Relaxed point defects in MgSn5Si4Te12 (P312)

Each is one defect in a periodic cell, named by the atoms that it adds and removes. Nearby atoms may have rearranged, and its site needn't be the most stable one. Unless it was free, the lattice is the bulk crystal's, which may come from another functional.

One interstitial H atom (HMg3Si12Sn15Te36, charge -1), relaxed in r2SCAN+rVV10:
67
Lattice="11.0259 6.3658 0 0 12.7316 0 0 0 15.1936" pbc="T T T"
Mg 0.057 4.277 0.052
Mg 7.306 4.271 0.052
Mg 3.699 10.541 0.053
H 7.363 12.736 0.391
Te 2.539 4.277 1.676
Te 6.083 6.421 1.699
Te 2.431 8.438 1.694
Te 2.413 12.74 1.748
Te 9.842 8.456 1.756
Te 6.033 10.501 1.782
Te 9.96 12.698 1.791
Te 6.102 15.009 1.781
Te 9.836 17.036 1.753
Si 7.367 12.736 1.908
Si 3.68 6.375 2.47
Si 0.014 12.733 2.574
Sn 0.027 4.225 3.732
Sn 7.349 4.261 3.739
Sn 7.362 8.469 3.742
Sn 3.656 10.604 3.724
Sn 3.681 14.85 3.735
Sn 0.003 8.469 3.753
Si 7.338 12.709 4.426
Si 3.656 6.358 4.84
Si 11.015 19.071 4.951
Te 8.556 10.742 5.545
Te 5.027 12.667 5.549
Te 8.452 14.723 5.548
Te 4.896 4.318 5.69
Te 1.283 6.29 5.719
Te 4.824 8.423 5.695
Te 1.161 2.048 5.76
Te 8.639 6.287 5.779
Te 1.223 10.661 5.766
Sn 7.373 8.554 7.566
Sn 3.684 14.794 7.567
Sn 10.918 14.863 7.575
Te 2.471 4.315 9.53
Te 6.076 6.393 9.534
Te 2.488 8.475 9.49
Te 9.889 8.477 9.527
Te 6.113 10.734 9.59
Te 2.378 12.713 9.581
Te 9.725 12.686 9.603
Te 6.235 14.826 9.558
Te 9.792 17.088 9.568
Si 3.671 6.392 10.307
Si 11.021 6.39 10.399
Si 7.351 12.747 10.452
Sn 0.016 4.227 11.529
Sn 7.337 4.247 11.523
Sn 0.002 8.495 11.493
Sn 7.377 8.511 11.488
Sn 3.657 10.586 11.528
Sn 3.705 14.855 11.494
Si 3.672 6.367 12.667
Si 7.348 12.726 12.818
Si 11.024 19.095 12.764
Te 4.85 4.286 13.48
Te 1.268 6.361 13.463
Te 8.6 6.36 13.517
Te 4.892 8.414 13.481
Te 1.183 10.627 13.537
Te 8.577 10.632 13.546
Te 4.915 12.689 13.535
Te 8.548 14.825 13.546
Te 1.236 2.055 13.551

One interstitial H atom (HMg7Si28Sn35Te84, charge +1), relaxed in r2SCAN+rVV10:
155
Lattice="7.3506 0 -15.1936 3.6753 19.0974 0 18.3765 6.3658 0" pbc="T T T"
Mg 14.698 4.253 -15.189
Mg 11.032 10.613 -15.186
Mg 18.365 10.603 -15.19
H 23.885 13.795 -15.178
Mg 14.707 16.966 -15.19
Mg 22.025 17.039 -15.173
Mg 25.728 23.336 -15.185
Te 24.417 12.76 -13.582
Te 9.834 4.255 -13.477
Te 17.173 4.275 -13.485
Te 13.43 6.388 -13.506
Te 20.777 6.384 -13.501
Te 9.805 8.43 -13.499
Te 17.138 8.439 -13.509
Te 24.511 8.441 -13.507
Te 13.513 10.637 -13.5
Te 20.844 10.628 -13.499
Te 17.108 12.749 -13.507
Te 9.764 12.753 -13.501
Te 13.476 14.811 -13.505
Te 20.804 14.811 -13.512
Te 9.83 16.984 -13.516
Te 17.195 16.996 -13.508
Te 24.526 17.005 -13.509
Te 13.437 19.11 -13.514
Te 20.779 19.135 -13.49
Te 17.149 21.173 -13.511
Te 24.489 21.163 -13.525
Si 11.02 19.083 -12.756
Si 11.027 6.355 -12.704
Si 18.369 6.373 -12.714
Si 14.699 12.735 -12.721
Si 21.997 12.735 -12.718
Si 18.367 19.096 -12.719
Si 25.726 19.1 -12.736
Sn 11.046 2.095 -11.472
Sn 7.375 4.197 -11.472
Sn 14.705 4.243 -11.522
Sn 7.361 8.517 -11.451
Sn 14.697 8.481 -11.458
Sn 22.039 8.475 -11.454
Sn 11.033 10.606 -11.519
Sn 18.359 10.606 -11.521
Sn 11.022 14.85 -11.458
Sn 18.361 14.847 -11.457
Sn 14.692 16.973 -11.521
Sn 22.036 16.979 -11.505
Sn 25.714 23.329 -11.526
Sn 22.055 21.222 -11.449
Si 14.7 12.726 -10.354
Si 11.001 19.096 -10.395
Si 18.374 19.098 -10.354
Si 25.714 19.091 -10.371
Si 11.023 6.347 -10.333
Si 18.379 6.366 -10.347
Si 22.061 12.729 -10.349
Te 8.455 2.117 -9.576
Te 12.28 4.312 -9.496
Te 8.643 6.294 -9.51
Te 15.995 6.299 -9.517
Te 12.155 8.448 -9.516
Te 19.519 8.464 -9.52
Te 8.577 10.684 -9.537
Te 15.945 10.699 -9.511
Te 23.285 10.69 -9.498
Te 12.318 12.66 -9.521
Te 19.675 12.66 -9.53
Te 8.48 14.811 -9.53
Te 15.823 14.828 -9.516
Te 23.178 14.832 -9.512
Te 12.27 17.102 -9.521
Te 19.614 17.066 -9.516
Te 8.633 19.017 -9.531
Te 15.996 19.031 -9.505
Te 23.339 19.026 -9.52
Te 19.514 21.193 -9.526
Te 23.302 23.437 -9.509
Sn 7.334 8.477 -7.582
Sn 14.694 8.483 -7.602
Sn 22.048 8.472 -7.598
Sn 11.023 14.843 -7.604
Sn 18.36 14.841 -7.612
Sn 14.74 21.235 -7.596
Sn 22.041 21.217 -7.595
Te 6.253 2.059 -5.684
Te 9.797 4.338 -5.67
Te 6.051 6.308 -5.667
Te 13.412 6.317 -5.661
Te 20.766 6.306 -5.659
Te 17.231 8.444 -5.679
Te 9.882 8.454 -5.677
Te 6.12 10.701 -5.672
Te 20.817 10.695 -5.663
Te 9.742 12.68 -5.673
Te 17.093 12.68 -5.662
Te 6.205 14.822 -5.678
Te 13.547 14.818 -5.693
Te 20.886 14.816 -5.65
Te 9.791 17.056 -5.658
Te 17.144 17.073 -5.68
Te 20.76 19.046 -5.675
Te 17.224 21.21 -5.698
Te 20.805 23.429 -5.671
Te 13.477 10.715 -5.648
Te 13.439 18.999 -5.596
Si 18.373 19.113 -4.861
Si 3.673 6.363 -4.821
Si 11.029 6.373 -4.829
Si 18.38 6.36 -4.839
Si 7.356 12.74 -4.839
Si 14.713 12.752 -4.824
Si 11.032 19.072 -4.795
Sn 3.696 2.114 -3.736
Sn 7.353 4.236 -3.681
Sn 7.351 8.491 -3.723
Sn 14.699 8.488 -3.73
Sn 11.026 10.6 -3.678
Sn 18.383 10.592 -3.693
Sn 11.02 14.849 -3.736
Sn 18.417 14.854 -3.73
Sn 7.35 16.961 -3.671
Sn 14.694 17.013 -3.713
Sn 22.064 16.986 -3.675
Sn 22.049 21.222 -3.726
Sn 14.703 21.257 -3.702
Sn 18.383 23.35 -3.67
Si 18.381 6.348 -2.475
Si 3.683 6.37 -2.456
Si 11.023 6.374 -2.463
Si 7.357 12.731 -2.472
Si 14.689 12.688 -2.454
Si 18.374 19.11 -2.49
Si 11.023 19.098 -2.435
Te 1.237 2.061 -1.712
Te 4.872 4.273 -1.686
Te 12.218 4.286 -1.671
Te 8.612 6.375 -1.69
Te 15.968 6.363 -1.694
Te 12.244 8.45 -1.684
Te 4.893 8.455 -1.683
Te 8.541 10.636 -1.684
Te 15.899 10.619 -1.672
Te 4.947 12.744 -1.691
Te 12.283 12.728 -1.688
Te 19.643 12.721 -1.687
Te 8.576 14.806 -1.684
Te 4.868 16.991 -1.679
Te 12.239 17.008 -1.694
Te 19.578 17.025 -1.698
Te 8.609 19.102 -1.676
Te 15.959 19.11 -1.714
Te 12.242 21.186 -1.677
Te 19.592 21.176 -1.686
Te 15.926 14.762 -1.57
Mg 18.422 10.549 -0.007
